Relaxed surfaces of NbS2 (P63/mmc)

Miller indices refer to the conventional cell with roughly a = 3.4 Å, c = 23.9 Å. A slab's termination, or an adsorbate's site, needn't be the most stable one. Unless it was free, the lattice is the bulk crystal's, which may come from another functional.

A (0001) slab (16 Nb and 32 S atoms), relaxed in r2SCAN+rVV10 with the first 24 atoms held:
48
Lattice="3.3559 0 0 0 11.6376 0 0 0 35.7151" pbc="T T F"
S 1.678 0.968 13.325
S 0 3.876 13.325
S 1.678 6.787 13.325
S 0 9.695 13.325
Nb 1.678 2.908 14.875
Nb 0 5.808 14.875
Nb 1.678 8.727 14.875
Nb 0 11.626 14.875
S 1.678 0.968 16.424
S 0 3.876 16.424
S 1.678 6.787 16.424
S 0 9.695 16.424
S 0 1.939 19.291
S 1.678 4.848 19.291
S 0 7.757 19.291
S 1.678 10.667 19.291
Nb 0 0 20.825
Nb 1.678 2.909 20.825
Nb 0 5.819 20.825
Nb 1.678 8.728 20.825
S 1.678 0.971 22.359
S 0 3.88 22.359
S 1.678 6.79 22.359
S 0 9.699 22.359
S 1.678 0.971 7.387
S 0 3.88 7.388
S 1.678 6.789 7.387
S 0 9.699 7.388
Nb 0 0 8.927
Nb 1.678 2.909 8.928
Nb 0 5.819 8.927
Nb 1.678 8.728 8.928
S 0 1.937 10.456
S 1.678 4.847 10.456
S 0 7.756 10.456
S 1.678 10.666 10.456
S 0 1.927 25.241
S 1.678 4.837 25.248
S 0 7.746 25.241
S 1.678 10.656 25.248
Nb 1.678 2.901 26.795
Nb 0 5.815 26.795
Nb 1.678 8.72 26.795
Nb 0 11.634 26.795
S 1.678 4.837 28.345
S 1.678 10.655 28.345
S 0 1.928 28.352
S 0 7.746 28.352
